Relaxed structures from a DFT study of interstitial H near the interface of amorphous HfO2 on amorphous SiO2

They can include metastable forms and reference structures, such as a clean host or a free molecule. Learned potentials proposed many of the starting structures, and made any amorphous part.

A periodic cell (HHf40O150Si35, charge -1), relaxed in r2SCAN:
226
Lattice="11 0 0 0 11 0 0 0 24.3671" pbc="T T T"
O 6.943 3.686 0.062
Si 7.91 2.374 0.168
Hf 8.021 7.341 0.165
Hf 3.284 10.814 0.152
O 1.186 3.227 0.538
O 0.711 8.773 0.538
Hf 4.309 7.673 0.847
O 6.947 1.267 0.927
O 9.25 2.803 1.019
Hf 10.577 4.611 1.143
O 1.62 0.288 1.17
O 6.235 8.019 1.229
O 8.996 8.708 1.418
Hf 10.78 10.46 1.379
O 8.721 5.808 1.455
Hf 7.223 10.082 1.493
O 3.944 0.934 1.819
O 3.378 9.293 1.864
O 8.946 0.159 1.973
Hf 2.16 2.084 2.062
O 0.671 5.864 2.248
O 3.477 6.753 2.427
O 4.17 3.427 2.496
Hf 5.632 1.992 2.656
O 0.12 1.341 2.774
O 5.793 10.809 2.906
O 7.366 3.038 2.954
O 0.214 9.182 2.979
Hf 9.226 1.899 3.09
O 9.832 4.122 3.198
Hf 7.922 4.997 3.227
Hf 1.665 7.678 3.177
O 7.546 9.202 3.343
O 1.459 3.414 3.389
Hf 9.349 8.345 3.434
Hf 3.717 10.473 3.475
Hf 4.081 5.152 3.628
O 6.027 5.576 3.591
O 2.495 0.993 3.885
Hf 0.441 5.005 4.294
O 8.404 6.714 4.303
O 8.2 0.636 4.383
O 10.98 7.14 4.372
O 2.78 8.777 4.45
O 2.249 6.002 4.525
O 5.393 1.696 4.601
Hf 6.657 10.194 4.863
Hf 1.169 2 5.048
O 10.056 2.329 5.115
O 4.661 10.245 5.222
O 3.981 3.925 5.265
O 9.36 9.138 5.339
O 7.688 4.479 5.402
O 6.177 8.241 5.446
O 4.53 6.349 5.526
Hf 6.611 6.287 5.745
O 0.34 0.198 5.769
O 1.387 3.918 5.768
O 10.236 5.313 5.97
Hf 9.248 0.327 6.103
Hf 4.17 8.424 6.119
Hf 9.947 7.332 6.206
Hf 4.536 2.259 6.326
Hf 9.139 3.628 6.516
Hf 2.868 5.206 6.534
O 2.519 1.666 6.585
O 7.337 10.682 6.7
O 8.162 6.904 7.03
O 0.54 8.138 7.108
O 8.451 1.858 7.153
O 2.799 9.745 7.435
Hf 0.847 10.16 7.366
O 6.02 2.943 7.538
O 3.312 7.055 7.466
O 4.956 0.636 7.561
O 0.074 3.078 7.827
O 3.526 3.735 7.882
O 1.321 5.621 7.855
O 6.018 5.848 7.926
O 5.156 8.854 7.851
O 9.843 10.431 7.877
Hf 6.852 1.05 8.254
O 8.899 4.353 8.366
Hf 1.912 2.305 8.485
Hf 1.782 7.508 8.722
O 0.947 0.565 8.822
Hf 7.918 6.109 8.92
Hf 10.937 4.678 9.049
Hf 4.133 10.404 8.973
O 9.935 6.598 9.143
Hf 5.226 4.041 9.219
Hf 5.031 7.45 9.276
O 3.401 1.344 9.531
O 0.541 9.012 9.6
O 6.234 10.479 9.572
O 8.529 1.197 9.683
O 3.307 8.509 9.685
O 4.101 5.786 9.808
O 7.045 7.687 9.754
Hf 10.195 10.96 9.892
O 6.102 2.268 10.002
O 1.421 3.558 10.05
O 6.985 4.695 10.132
O 1.25 6.319 10.319
Hf 8.06 2.971 10.61
O 9.914 3.857 10.744
Hf 10.524 7.662 10.834
O 9.214 9.339 10.765
O 4.072 3.697 11.008
Hf 7.17 9.391 10.985
O 4.081 10.647 11.232
O 10.815 1.137 11.312
O 5.218 8.382 11.293
Hf 4.099 1.744 11.476
Hf 2.827 5.33 11.463
O 8.968 6.615 11.688
Hf 0.396 2.976 11.858
Si 4.256 9.361 12.201
O 7.338 10.9 12.223
O 2.336 1.65 12.469
O 7.874 2.474 12.458
O 0.543 7.385 12.493
O 1.731 4.273 12.587
O 5.437 1.618 12.903
O 7.352 8.133 12.939
O 2.848 9.005 12.919
O 3.673 6.299 13.002
Si 6.999 1.235 13.064
H 10.385 4.103 13.102
Si 8.452 6.904 13.176
O 5.251 9.656 13.48
Si 1.687 1.321 13.934
O 0.411 2.357 13.982
O 7.815 5.644 13.971
Si 0.158 7.117 14.034
O 1.244 10.768 14.042
O 9.584 7.55 14.136
Si 6.315 8.64 14.136
Si 2.047 9.373 14.296
Si 4.37 6.211 14.443
O 7.409 0.982 14.615
Si 10.883 3.974 14.612
O 0.292 5.607 14.56
O 5.604 7.279 14.586
O 4.848 4.666 14.653
O 1.071 8.205 14.825
O 2.745 1.679 15.069
O 9.317 3.75 15.068
O 7.232 9.388 15.225
Si 8.191 4.845 15.351
O 3.115 9.621 15.483
Si 7.708 10.872 15.728
O 3.551 6.577 15.824
Si 5.349 3.947 16.026
O 6.944 4.064 16.004
O 0.604 3.74 16.089
O 4.916 2.407 16.198
O 9.258 10.927 16.209
Si 3.436 1.861 16.509
O 8.71 5.928 16.453
O 0.417 1.236 17.008
Si 3.395 9.916 17.03
O 6.85 0.158 17.066
O 3.437 0.484 17.316
Si 0.942 2.776 17.308
O 4.62 4.68 17.28
Si 4.193 6.237 17.287
O 4.878 9.442 17.414
Si 10.029 0.544 17.495
O 2.547 2.817 17.453
O 5.613 6.962 17.561
Si 8.967 5.779 18.035
O 2.375 9.162 18.021
Si 6.15 10.149 18.095
O 9.172 1.694 18.269
O 3.157 6.657 18.446
O 8.916 4.236 18.462
O 10.324 6.532 18.483
O 7.074 8.894 18.538
O 10.268 10.4 18.615
O 0.286 3.193 18.737
Si 6.548 7.381 18.8
O 7.815 6.441 18.917
Si 9.712 2.998 19.075
Si 2.582 8.011 19.139
O 5.82 0.013 19.418
O 1.187 7.713 19.82
Si 10.673 7.213 19.907
Si 9.762 10.117 20.132
O 5.805 7.188 20.214
O 3.59 8.521 20.319
O 9.782 8.513 20.303
O 8.269 10.662 20.411
Si 6.84 0.377 20.612
O 7.018 1.972 20.725
O 9.468 2.855 20.672
O 10.5 6.117 21.094
Si 4.604 7.598 21.194
O 10.735 10.896 21.173
Si 8.133 2.779 21.583
O 3.771 6.305 21.686
O 7.59 4.255 21.935
O 6.158 10.863 21.978
O 5.309 8.408 22.429
Si 0.31 0.349 22.612
O 0.88 1.886 22.551
O 0.985 7.509 22.636
O 5.065 4.267 22.695
Si 10.638 6.552 22.658
O 2.472 4.143 22.75
Si 3.738 5.182 22.872
O 1.615 10.303 22.888
O 8.357 2.001 23.003
Si 6.571 4.63 23.148
O 9.372 7.399 23.131
Si 6.088 9.69 23.056
Si 1.904 2.789 23.451
Si 1.505 8.726 23.531
O 6.733 6.153 23.574
O 10.762 5.305 23.686
O 3.106 8.7 23.825
O 7.492 9.347 23.774
O 10.356 0.079 23.857
O 3.086 1.772 23.909
O 3.809 5.993 24.257
O 5.249 10.232 24.354

A periodic cell (HHf40O150Si35, net moment 1 μB), relaxed in r2SCAN:
226
Lattice="11 0 0 0 11 0 0 0 24.3671" pbc="T T T"
O 6.927 3.676 0.072
Hf 7.99 7.35 0.138
Si 7.901 2.368 0.159
Hf 3.252 10.812 0.16
O 0.684 8.769 0.531
O 1.163 3.24 0.58
O 6.948 1.257 0.929
Hf 4.283 7.662 0.855
O 9.241 2.801 1.013
Hf 10.533 4.62 1.116
O 1.597 0.299 1.201
O 6.205 8.03 1.233
O 8.696 5.803 1.43
O 8.973 8.701 1.413
Hf 10.772 10.446 1.368
Hf 7.213 10.08 1.487
O 3.925 0.921 1.833
O 3.337 9.275 1.882
O 8.952 0.153 1.986
Hf 2.166 2.097 2.083
O 0.638 5.847 2.269
O 3.438 6.74 2.446
O 4.13 3.405 2.492
Hf 5.621 1.984 2.64
O 0.131 1.391 2.834
O 7.351 3.03 2.947
O 5.781 10.81 2.908
O 0.202 9.176 2.979
Hf 9.212 1.897 3.087
O 9.806 4.121 3.189
Hf 7.88 4.997 3.184
Hf 1.656 7.691 3.198
O 7.533 9.209 3.343
Hf 9.326 8.34 3.425
O 1.507 3.422 3.505
Hf 3.711 10.463 3.474
Hf 4.041 5.131 3.624
O 5.985 5.556 3.569
O 2.483 0.967 3.889
Hf 0.388 5.018 4.266
O 8.37 6.704 4.265
O 8.186 0.638 4.391
O 10.966 7.146 4.376
O 2.772 8.766 4.477
O 5.39 1.708 4.592
O 2.218 5.965 4.572
Hf 6.65 10.205 4.858
Hf 1.131 1.925 5.041
O 10.032 2.326 5.112
O 4.651 10.257 5.232
O 3.923 3.918 5.276
O 9.333 9.122 5.341
O 7.645 4.479 5.375
O 6.169 8.25 5.445
O 4.522 6.353 5.526
Hf 6.613 6.296 5.731
O 0.312 0.156 5.752
O 1.339 3.872 5.848
O 10.214 5.312 5.933
Hf 9.226 0.319 6.116
Hf 4.18 8.44 6.131
Hf 9.959 7.349 6.212
Hf 4.54 2.248 6.315
Hf 9.093 3.636 6.467
O 2.52 1.633 6.568
Hf 2.913 5.252 6.556
O 7.322 10.697 6.702
O 8.17 6.894 7.013
O 0.549 8.166 7.102
O 8.478 1.863 7.18
Hf 0.84 10.183 7.385
O 6.028 2.943 7.526
O 3.376 7.053 7.513
O 2.785 9.722 7.487
O 4.95 0.648 7.58
O 0.181 3.176 7.591
O 1.321 5.679 7.793
O 3.537 3.743 7.886
O 6.036 5.849 7.917
O 5.172 8.875 7.856
O 9.835 10.416 7.884
Hf 6.856 1.057 8.266
O 8.971 4.369 8.325
Hf 1.992 2.289 8.485
Hf 1.806 7.558 8.712
O 0.889 0.638 8.804
Hf 7.937 6.108 8.912
Hf 10.964 4.73 9.01
Hf 4.168 10.396 9.002
O 9.958 6.62 9.125
Hf 5.247 4.041 9.223
Hf 5.058 7.453 9.271
O 3.406 1.331 9.545
O 0.56 9.04 9.605
O 6.259 10.481 9.576
O 8.534 1.198 9.692
O 7.072 7.69 9.739
O 3.332 8.506 9.713
O 4.15 5.787 9.826
Hf 10.188 10.965 9.912
O 6.11 2.272 10.007
O 1.352 3.51 9.969
O 7.02 4.684 10.107
O 1.27 6.308 10.263
Hf 8.076 2.963 10.631
O 9.917 3.87 10.701
Hf 10.539 7.663 10.834
O 9.233 9.333 10.785
O 4.062 3.7 10.991
Hf 7.186 9.386 11.004
O 4.124 10.659 11.241
O 10.799 1.138 11.332
O 5.245 8.386 11.289
Hf 4.115 1.756 11.503
Hf 2.873 5.392 11.477
O 8.977 6.614 11.659
Hf 0.388 2.986 11.845
Si 4.283 9.364 12.207
O 7.346 10.909 12.222
O 2.344 1.657 12.463
O 7.891 2.476 12.476
O 1.746 4.282 12.497
O 0.593 7.32 12.46
O 5.455 1.632 12.921
O 7.369 8.123 12.942
O 2.86 9.021 12.895
O 3.697 6.321 13.033
Si 7.015 1.235 13.084
H 10.399 4.11 13.09
Si 8.468 6.888 13.157
O 5.276 9.639 13.489
Si 1.701 1.329 13.934
O 7.826 5.631 13.948
O 0.438 2.384 13.973
Si 0.198 7.089 14.01
O 1.252 10.777 14.03
O 9.623 7.521 14.094
Si 6.342 8.629 14.154
Si 2.059 9.382 14.279
Si 4.392 6.212 14.479
O 7.427 0.972 14.627
Si 10.897 3.968 14.629
O 0.345 5.585 14.553
O 5.634 7.271 14.62
O 4.852 4.66 14.665
O 1.089 8.2 14.785
O 2.762 1.686 15.063
O 9.326 3.752 15.051
O 7.273 9.382 15.225
Si 8.196 4.842 15.339
O 3.129 9.623 15.459
Si 7.752 10.863 15.737
O 3.558 6.57 15.848
Si 5.361 3.934 16.034
O 6.956 4.052 15.992
O 0.593 3.733 16.112
O 4.93 2.392 16.204
O 9.307 10.929 16.193
O 8.711 5.934 16.433
Si 3.445 1.854 16.513
O 0.449 1.231 17.024
Si 3.42 9.907 17.008
O 6.922 0.143 17.091
O 3.418 0.474 17.311
Si 0.959 2.773 17.329
O 4.645 4.668 17.292
Si 4.177 6.212 17.319
O 4.922 9.469 17.349
Si 10.053 0.545 17.497
O 2.566 2.825 17.451
O 5.564 6.979 17.625
Si 8.97 5.787 18.018
O 2.423 9.12 17.992
Si 6.172 10.144 18.095
O 9.192 1.699 18.262
O 8.952 4.242 18.435
O 3.112 6.597 18.466
O 10.312 6.568 18.464
O 7.063 8.88 18.578
O 10.269 10.399 18.621
O 0.307 3.185 18.761
Si 6.54 7.367 18.839
O 7.801 6.415 18.901
Si 9.725 3.003 19.071
Si 2.581 7.984 19.131
O 5.811 0.017 19.405
O 1.173 7.752 19.814
Si 10.663 7.237 19.892
Si 9.751 10.127 20.134
O 5.835 7.158 20.273
O 3.607 8.488 20.3
O 9.764 8.524 20.313
O 8.262 10.682 20.412
Si 6.824 0.383 20.604
O 6.995 1.978 20.727
O 9.45 2.868 20.665
O 10.494 6.127 21.072
Si 4.603 7.581 21.208
O 10.727 10.905 21.18
Si 8.116 2.784 21.573
O 3.755 6.3 21.71
O 7.57 4.256 21.944
O 6.137 10.861 21.968
O 5.277 8.409 22.452
Si 0.291 0.357 22.618
O 0.855 1.896 22.584
Si 10.622 6.555 22.634
O 0.965 7.517 22.626
O 5.039 4.25 22.716
O 2.444 4.146 22.779
Si 3.719 5.174 22.889
O 1.603 10.315 22.906
O 8.346 2.002 22.996
O 9.35 7.389 23.119
Si 6.056 9.7 23.055
Si 6.547 4.62 23.155
Si 1.876 2.799 23.483
Si 1.486 8.727 23.526
O 6.699 6.144 23.587
O 10.752 5.309 23.669
O 3.082 8.697 23.84
O 7.463 9.353 23.776
O 10.335 0.075 23.862
O 3.054 1.787 23.961
O 3.791 5.98 24.28
O 5.22 10.253 24.353

A periodic cell (HHf40O150Si35, charge +1), relaxed in r2SCAN:
226
Lattice="11 0 0 0 11 0 0 0 24.3671" pbc="T T T"
O 7.035 3.686 0.097
Si 7.991 2.366 0.202
Hf 8.044 7.349 0.155
Hf 3.306 10.75 0.232
O 0.797 8.696 0.547
O 1.203 3.256 0.576
O 7.02 1.248 0.942
Hf 4.341 7.596 0.908
O 9.312 2.793 1.089
Hf 10.608 4.613 1.153
O 6.255 8.012 1.248
O 1.612 0.255 1.278
Hf 10.808 10.345 1.339
O 9.045 8.704 1.417
O 8.729 5.809 1.473
Hf 7.265 10.077 1.493
O 3.975 0.879 1.877
O 3.42 9.263 1.884
O 9.032 0.138 1.983
Hf 2.222 2.091 2.078
O 0.657 5.87 2.298
O 4.18 3.365 2.517
O 3.451 6.698 2.482
Hf 5.66 1.944 2.689
O 5.827 10.784 2.929
O 0.191 1.447 2.961
O 7.383 3.002 2.976
O 0.214 9.121 2.997
Hf 9.255 1.877 3.109
O 9.825 4.123 3.239
Hf 7.907 4.958 3.182
Hf 1.643 7.625 3.221
O 7.56 9.155 3.326
O 1.567 3.487 3.42
Hf 9.348 8.286 3.434
Hf 3.716 10.447 3.505
O 5.981 5.497 3.609
Hf 4.008 5.067 3.659
O 2.555 1.007 3.937
Hf 0.399 4.983 4.341
O 8.341 6.659 4.309
O 8.193 0.592 4.375
O 10.926 7.096 4.429
O 2.76 8.751 4.479
O 5.399 1.683 4.639
O 2.205 5.979 4.604
Hf 6.666 10.127 4.851
Hf 1.124 1.975 4.996
O 10.003 2.322 5.186
O 4.673 10.194 5.234
O 3.913 3.886 5.331
O 9.305 9.084 5.342
O 7.634 4.417 5.43
O 6.15 8.194 5.435
Hf 6.562 6.241 5.642
O 4.499 6.297 5.571
O 0.302 0.165 5.736
O 1.298 3.868 5.837
O 10.189 5.283 6.048
Hf 9.217 0.331 6.09
Hf 4.132 8.373 6.125
Hf 9.855 7.295 6.242
Hf 4.485 2.196 6.332
O 2.459 1.63 6.615
Hf 9.062 3.613 6.554
Hf 2.785 5.163 6.575
O 7.308 10.641 6.708
O 8.047 6.783 7.045
O 8.391 1.823 7.169
O 0.483 8.042 7.152
Hf 0.823 10.083 7.294
O 2.775 9.715 7.373
O 4.905 0.562 7.544
O 3.191 7.021 7.471
O 5.942 2.882 7.61
O 9.8 10.331 7.812
O 3.443 3.699 7.949
O 5.099 8.758 7.893
O 0.031 3.036 8.023
O 1.282 5.513 8.028
O 5.83 5.763 8.099
Hf 6.79 0.958 8.228
Hf 1.862 2.25 8.463
O 8.818 4.25 8.475
O 0.896 0.481 8.762
Hf 1.7 7.418 8.802
Hf 7.8 6.032 8.932
Hf 4.034 10.335 8.945
Hf 5.132 4.009 9.229
Hf 10.835 4.648 9.19
O 9.806 6.515 9.221
Hf 4.93 7.374 9.317
O 3.343 1.274 9.503
O 0.448 8.952 9.598
O 6.112 10.447 9.606
O 8.447 1.128 9.668
O 3.208 8.483 9.68
O 6.962 7.603 9.8
Hf 10.104 10.826 9.777
O 3.814 5.793 9.941
O 5.973 2.197 10.079
O 6.894 4.621 10.194
O 1.403 3.538 10.283
O 1.081 6.261 10.505
Hf 7.978 2.909 10.589
O 9.079 9.274 10.669
O 9.857 3.723 10.881
Hf 10.416 7.673 10.881
O 3.996 3.631 11.016
Hf 7.067 9.346 10.998
O 10.751 0.916 11.281
O 5.147 8.319 11.288
O 3.901 10.579 11.276
Hf 4.242 1.661 11.357
Hf 2.644 5.09 11.429
Hf 0.3 2.679 11.805
O 8.992 6.623 11.897
Si 4.196 9.286 12.198
O 7.345 10.875 12.191
O 2.361 1.869 12.339
O 7.85 2.428 12.455
O 0.357 7.917 12.571
O 5.422 1.549 12.923
O 3.485 5.886 13.026
O 7.265 8.182 12.989
O 2.939 8.656 13.001
Si 6.989 1.179 13.062
O 1.014 4.217 13.058
Si 8.403 7.031 13.322
O 5.214 9.715 13.422
Si 1.982 1.374 13.831
O 0.359 1.797 13.858
O 2.008 10.815 14.017
Si 0.055 7.612 14.115
O 7.739 5.819 14.154
Si 6.174 8.65 14.161
H 10.733 1.201 14.288
O 9.658 4.084 14.323
O 9.454 7.791 14.309
Si 4.332 6.02 14.394
O 5.378 7.283 14.438
Si 2.336 9.288 14.376
Si 0.236 4.557 14.479
O 7.439 0.92 14.598
O 5.073 4.588 14.622
O 0.427 6.139 14.627
O 2.833 2.174 14.901
O 0.98 8.637 14.944
Si 8.409 4.738 15.166
O 7.063 9.38 15.307
O 3.422 9.252 15.56
O 7.229 3.796 15.78
O 3.469 6.271 15.761
Si 7.689 10.842 15.757
O 0.729 3.888 15.86
Si 5.611 3.893 15.993
O 9.271 10.947 16.185
O 4.971 2.425 16.299
Si 3.422 1.98 16.407
O 9.153 5.452 16.408
O 0.316 1.445 16.84
O 3.081 0.484 16.87
Si 3.391 9.918 17.033
O 6.945 0.253 17.119
Si 0.921 2.949 17.158
O 5.063 4.806 17.235
Si 4.188 6.186 17.224
O 2.525 2.904 17.39
Si 10.017 0.663 17.459
O 5.287 7.345 17.491
O 4.827 9.863 17.669
Si 8.946 5.726 17.981
O 2.406 9.072 17.982
O 9.168 1.819 18.239
O 7.606 6.534 18.187
Si 6.209 10.361 18.23
O 3.065 6.456 18.36
O 0.192 3.453 18.515
O 10.2 6.573 18.516
Si 6.436 7.497 18.624
O 7.016 9.01 18.608
O 10.36 10.563 18.595
O 8.743 4.345 18.782
Si 9.704 3.103 19.091
Si 2.606 7.867 19.06
O 5.967 0.262 19.525
O 1.213 7.629 19.773
Si 10.673 7.237 19.905
O 5.918 7.068 20.099
Si 9.886 10.202 20.115
O 3.674 8.357 20.191
O 9.856 8.596 20.251
O 8.417 10.783 20.435
Si 7.011 0.521 20.713
O 9.673 2.858 20.701
O 7.195 2.109 20.821
O 10.473 6.157 21.102
Si 4.734 7.532 21.108
O 10.917 10.895 21.159
Si 8.355 2.857 21.656
O 3.928 6.271 21.719
O 7.819 4.331 22.034
O 6.336 10.971 22.061
O 5.416 8.486 22.25
Si 0.427 0.321 22.626
O 0.985 1.861 22.603
O 1.037 7.491 22.612
O 5.203 4.216 22.681
Si 10.667 6.563 22.664
O 2.592 4.103 22.789
Si 3.875 5.131 22.888
Si 6.136 9.718 23.026
O 1.73 10.272 22.952
O 8.539 2.04 23.062
Si 6.686 4.627 23.169
O 9.426 7.433 23.158
Si 1.968 2.792 23.517
Si 1.599 8.663 23.536
O 6.761 6.161 23.585
O 10.79 5.318 23.701
O 10.433 0.004 23.831
O 3.192 8.605 23.85
O 7.509 9.332 23.8
O 3.094 1.781 24.107
O 3.929 5.911 24.296
O 5.261 10.238 24.31

A periodic cell (HHf40O150Si35, charge -1), relaxed in r2SCAN:
226
Lattice="11 0 0 0 11 0 0 0 24.3671" pbc="T T T"
O 7.03 3.661 0.084
Si 8.046 2.377 0.172
Hf 7.992 7.382 0.171
Hf 3.248 10.734 0.287
O 0.779 8.598 0.515
O 1.143 3.316 0.596
O 7.102 1.214 0.871
Hf 4.305 7.567 0.963
O 9.337 2.828 1.083
Hf 10.56 4.699 1.147
O 6.211 8.07 1.275
Hf 10.775 10.206 1.279
O 1.503 0.244 1.36
O 8.679 5.767 1.362
O 9.029 8.685 1.467
Hf 7.351 10.124 1.546
O 3.932 0.868 1.897
O 3.453 9.29 1.877
O 9.141 0.184 2.017
Hf 2.208 2.149 2.105
O 0.563 5.956 2.349
O 4.169 3.324 2.436
O 3.374 6.711 2.523
Hf 5.658 1.938 2.659
O 7.399 2.943 2.924
O 5.863 10.826 2.893
O 0.197 9.098 3.024
O 0.279 1.747 3.065
Hf 9.308 1.946 3.148
Hf 7.8 4.933 3.07
O 9.792 4.189 3.229
Hf 1.611 7.62 3.328
O 1.798 3.718 3.417
O 7.647 9.271 3.397
O 5.858 5.423 3.477
Hf 3.679 10.489 3.528
Hf 3.829 4.964 3.624
Hf 9.371 8.293 3.624
O 2.575 1.093 3.981
O 8.21 6.659 4.094
O 8.269 0.64 4.415
Hf 0.33 5.051 4.399
O 2.727 8.838 4.488
O 5.41 1.73 4.61
O 10.908 7.109 4.598
O 2.175 6.046 4.68
Hf 6.672 10.223 4.874
Hf 1.138 2.08 5.055
O 9.997 2.449 5.239
O 4.683 10.259 5.201
O 7.561 4.43 5.294
O 3.898 3.942 5.355
O 6.144 8.281 5.353
Hf 6.563 6.328 5.462
O 9.312 8.984 5.534
O 4.531 6.342 5.648
O 0.301 0.245 5.661
O 1.273 3.96 5.859
O 10.109 5.299 6.111
Hf 4.138 8.428 6.147
Hf 9.247 0.381 6.16
Hf 4.479 2.24 6.322
Hf 8.904 3.693 6.546
Hf 9.866 7.252 6.649
O 2.456 1.714 6.658
Hf 2.791 5.238 6.657
O 7.352 10.661 6.729
O 7.87 6.67 7.019
O 8.409 1.858 7.2
O 2.904 9.871 7.182
Hf 0.964 10.13 7.158
O 0.619 8.13 7.264
O 4.935 0.634 7.493
O 3.181 7.094 7.547
O 5.99 2.918 7.556
O 9.942 10.364 7.814
O 5.094 8.821 7.863
O 3.452 3.738 7.976
O 0.059 3.026 8.101
O 1.287 5.537 8.087
Hf 6.807 0.989 8.256
O 5.664 5.738 8.42
O 8.779 4.252 8.509
Hf 1.862 2.281 8.579
O 1.11 0.37 8.729
O 9.82 6.625 8.743
Hf 4.014 10.451 8.904
Hf 1.669 7.399 9.021
Hf 7.756 6.078 9.089
Hf 5.194 3.904 9.23
Hf 10.783 4.675 9.201
Hf 4.795 7.44 9.277
O 8.48 1.038 9.65
O 3.449 1.39 9.557
O 6.84 7.76 9.599
O 3.115 8.743 9.583
O 6.059 10.5 9.554
O 0.414 8.88 9.849
Hf 10.22 10.704 9.788
O 6.046 2.158 10.055
O 3.299 6.21 10.066
O 6.919 4.526 10.233
O 1.423 3.584 10.329
Hf 8.083 2.855 10.552
O 0.76 6.222 10.633
O 9.036 9.239 10.668
O 9.876 3.754 10.908
Hf 7.032 9.378 10.901
O 4.052 3.776 10.979
O 10.901 1.014 11.055
O 8.547 6.4 11.089
Hf 10.386 7.698 11.192
O 5.096 8.35 11.215
O 3.987 10.676 11.376
Hf 4.248 1.744 11.456
Hf 2.539 5.092 11.505
Hf 0.298 2.678 11.939
O 7.364 10.868 12.126
Si 4.261 9.327 12.22
O 2.434 1.994 12.391
O 7.997 2.387 12.431
Si 8.218 6.562 12.678
O 0.345 8.458 12.709
O 7.326 7.968 12.767
O 5.54 1.625 12.928
Si 7.091 1.167 13.025
O 3.499 5.894 13.05
O 3.057 8.663 13.047
O 0.995 4.43 13.05
O 9.716 6.875 13.103
O 5.401 9.619 13.377
O 7.586 5.491 13.7
O 0.358 1.861 13.774
Si 1.891 1.412 13.853
O 2.111 10.847 13.942
Si 6.359 8.498 14.031
Si 10.936 7.818 14.215
O 9.692 4.211 14.428
Si 4.369 6.006 14.388
O 5.524 7.179 14.404
Si 2.41 9.336 14.392
O 7.551 0.838 14.539
Si 0.259 4.752 14.505
O 5.013 4.527 14.625
O 0.419 6.319 14.755
H 9.799 8.398 14.938
O 2.807 2.124 14.962
Si 8.3 4.789 15.011
O 1.161 8.627 15.039
O 7.325 9.217 15.117
O 3.549 9.376 15.57
O 7.221 3.764 15.681
Si 7.768 10.718 15.654
O 3.577 6.335 15.781
O 0.782 4.008 15.858
Si 5.614 3.846 15.969
O 8.677 5.839 16.215
O 4.984 2.392 16.32
O 9.273 10.855 16.259
Si 3.426 1.961 16.439
O 0.338 1.496 16.777
O 6.788 0.054 16.882
O 3.15 0.493 17.025
Si 0.949 2.996 17.098
Si 3.409 9.91 17.081
O 5.136 4.782 17.226
Si 4.332 6.204 17.211
Si 10.093 0.656 17.408
O 2.543 2.927 17.398
O 5.518 7.29 17.422
Si 8.861 5.783 17.83
O 4.76 9.741 17.905
O 2.367 9.038 17.964
O 9.198 1.752 18.23
Si 6.211 10.315 18.169
O 8.754 4.263 18.346
O 3.266 6.51 18.387
O 10.208 6.501 18.364
O 0.214 3.453 18.477
O 7.695 6.512 18.615
O 7.077 9.022 18.625
O 10.54 10.599 18.558
Si 6.483 7.515 18.701
Si 9.696 3.121 18.953
Si 2.609 7.854 19.049
O 6.132 0.365 19.369
O 1.214 7.434 19.666
Si 10.649 7.173 19.773
Si 9.998 10.201 20.034
O 5.782 7.159 20.11
O 9.918 8.59 20.098
O 3.523 8.392 20.298
O 8.549 10.828 20.362
Si 7.12 0.524 20.617
O 9.606 3.048 20.583
O 7.222 2.11 20.831
O 10.376 6.178 21.038
O 0.007 10.84 21.138
Si 4.632 7.575 21.161
Si 8.355 2.939 21.613
O 3.877 6.28 21.778
O 6.425 10.875 21.903
O 7.749 4.38 22.018
O 5.374 8.486 22.296
O 0.954 7.553 22.515
Si 0.425 0.287 22.626
O 0.941 1.844 22.639
Si 10.587 6.608 22.599
O 5.16 4.214 22.712
O 2.551 4.087 22.802
Si 3.828 5.123 22.929
O 8.629 2.14 23.02
Si 6.102 9.763 22.995
O 1.736 10.262 22.999
O 9.333 7.459 23.116
Si 6.644 4.635 23.191
Si 1.593 8.623 23.511
Si 1.899 2.804 23.561
O 6.695 6.161 23.644
O 10.766 5.392 23.668
O 10.389 10.92 23.781
O 3.168 8.536 23.87
O 7.438 9.384 23.851
O 5.14 10.408 24.125
O 2.998 1.802 24.206
O 3.878 5.869 24.354
